Relaxed crystal structures

Nb14O17 (Cmmm), relaxed in r2SCAN:
{"group": "Cmmm", "cell": {"a": 4.184, "b": 46.316, "c": 4.158}, "sites": [["Nb", "4i", 0, 0.0412, 0], ["Nb", "4i", 0, 0.4117, 0], ["Nb", "4j", 0, 0.0883, 0.5], ["Nb", "4i", 0, 0.1336, 0], ["Nb", "4i", 0, 0.3185, 0], ["Nb", "4j", 0, 0.1812, 0.5], ["Nb", "4i", 0, 0.2239, 0], ["O", "2a", 0, 0, 0], ["O", "4i", 0, 0.4553, 0], ["O", "4j", 0, 0.0445, 0.5], ["O", "4j", 0, 0.4102, 0.5], ["O", "4i", 0, 0.3646, 0], ["O", "4j", 0, 0.1348, 0.5], ["O", "4j", 0, 0.321, 0.5], ["O", "4i", 0, 0.273, 0], ["O", "4j", 0, 0.2249, 0.5]]}

Nb3O7 (C2/m), relaxed in r2SCAN:
{"group": "C2/m", "cell": {"a": 20.804, "b": 3.842, "c": 12.152, "beta": 120.36}, "sites": [["Nb", "2a", 0, 0, 0], ["Nb", "4i", 0.1846, 0, 0.004], ["Nb", "4i", 0.1086, 0, 0.3668], ["Nb", "4i", 0.2923, 0, 0.3677], ["Nb", "4i", 0.9218, 0, 0.3625], ["O", "2b", 0, 0.5, 0], ["O", "4i", 0.0994, 0, 0.0106], ["O", "4i", 0.291, 0, -0.0026], ["O", "4i", 0.0514, 0, 0.1967], ["O", "4i", 0.2481, 0, 0.1952], ["O", "4i", 0.8747, 0, 0.1908], ["O", "4i", 0.2081, 0, 0.381], ["O", "4i", 0.0235, 0, 0.4141], ["O", "4i", 0.4042, 0, 0.3801], ["O", "4i", 0.8268, 0, 0.4032], ["O", "4i", 0.6271, 0, 0.4214]]}

Nb10O23 (C2/m), relaxed in r2SCAN:
{"group": "C2/m", "cell": {"a": 12.921, "b": 3.86, "c": 18.515, "beta": 96.16}, "sites": [["Nb", "4i", 0.1461, 0, -0.0011], ["Nb", "4i", 0.1782, 0, 0.207], ["Nb", "4i", 0.8859, 0, 0.2087], ["Nb", "4i", 0.2165, 0, 0.4209], ["Nb", "4i", 0.9205, 0, 0.4218], ["O", "2a", 0, 0, 0], ["O", "4i", 0.3172, 0, 0.0002], ["O", "4i", 0.1658, 0, 0.1077], ["O", "4i", 0.8677, 0, 0.1083], ["O", "4i", 0.0332, 0, 0.2138], ["O", "4i", 0.3494, 0, 0.2172], ["O", "4i", 0.7169, 0, 0.2171], ["O", "4i", 0.1924, 0, 0.325], ["O", "4i", 0.9084, 0, 0.3251], ["O", "4i", 0.068, 0, 0.4491], ["O", "4i", 0.7581, 0, 0.4489], ["O", "4i", 0.3829, 0, 0.435]]}

Nb10O23 (P-1), relaxed in r2SCAN:
{"group": "P-1", "cell": {"a": 6.753, "b": 7.767, "c": 18.486, "alpha": 89.68, "beta": 83.93, "gamma": 71.39}, "sites": [["Nb", "2i", 0.0286, 0.3708, 0.419], ["Nb", "2i", 0.0865, 0.8586, 0.4236], ["Nb", "2i", 0.1387, 0.3336, 0.2067], ["Nb", "2i", 0.1408, 0.8339, 0.2075], ["Nb", "2i", 0.2056, 0.318, 0.9986], ["Nb", "2i", 0.207, 0.8181, 0.9987], ["Nb", "2i", 0.2715, 0.3024, 0.7907], ["Nb", "2i", 0.274, 0.8025, 0.7906], ["Nb", "2i", 0.3011, 0.3049, 0.5788], ["Nb", "2i", 0.3664, 0.7929, 0.5768], ["O", "2i", 0.0132, 0.6319, 0.4499], ["O", "2i", 0.0139, 0.8773, 0.5529], ["O", "2i", 0.0637, 0.1046, 0.2176], ["O", "2i", 0.0678, 0.6043, 0.217], ["O", "2i", 0.0981, 0.3419, 0.3242], ["O", "2i", 0.1172, 0.8424, 0.3274], ["O", "2i", 0.1354, 0.0877, 0.9993], ["O", "2i", 0.1364, 0.5879, 0.9999], ["O", "2i", 0.1633, 0.3264, 0.1072], ["O", "2i", 0.169, 0.8268, 0.1081], ["O", "2i", 0.2005, 0.0725, 0.7827], ["O", "2i", 0.2043, 0.5722, 0.7824], ["O", "2i", 0.2349, 0.3107, 0.8912], ["O", "2i", 0.2357, 0.8101, 0.8912], ["O", "2i", 0.26, 0.0539, 0.5655], ["O", "2i", 0.2943, 0.569, 0.5629], ["O", "2i", 0.297, 0.2941, 0.675], ["O", "2i", 0.3328, 0.7922, 0.6741], ["O", "2i", 0.3408, 0.2848, 0.4513], ["O", "2i", 0.3687, 0.7854, 0.449], ["O", "2i", 0.4295, 0.2644, 0.2137], ["O", "2i", 0.4328, 0.7675, 0.216], ["O", "2i", 0.499, 0.2495, 0.0002]]}

Nb10O23 (C2/m), relaxed in r2SCAN:
{"group": "C2/m", "cell": {"a": 15.295, "b": 3.822, "c": 15.692, "beta": 97.99}, "sites": [["Nb", "4i", 0.1135, 0, 0.0658], ["Nb", "4i", 0.2159, 0, 0.8559], ["Nb", "4i", 0.3118, 0, 0.64], ["Nb", "4i", 0.011, 0, 0.2755], ["Nb", "4i", 0.9147, 0, 0.5051], ["O", "2a", 0, 0, 0], ["O", "4i", 0.1054, 0, 0.7802], ["O", "4i", 0.208, 0, 0.5704], ["O", "4i", 0.9728, 0, 0.4006], ["O", "4i", 0.8523, 0, 0.6329], ["O", "4i", 0.749, 0, 0.8642], ["O", "4i", 0.6466, 0, 0.0802], ["O", "4i", 0.5408, 0, 0.2968], ["O", "4i", 0.0635, 0, 0.1748], ["O", "4i", 0.1663, 0, 0.9561], ["O", "4i", 0.2764, 0, 0.7439], ["O", "4i", 0.396, 0, 0.5291]]}
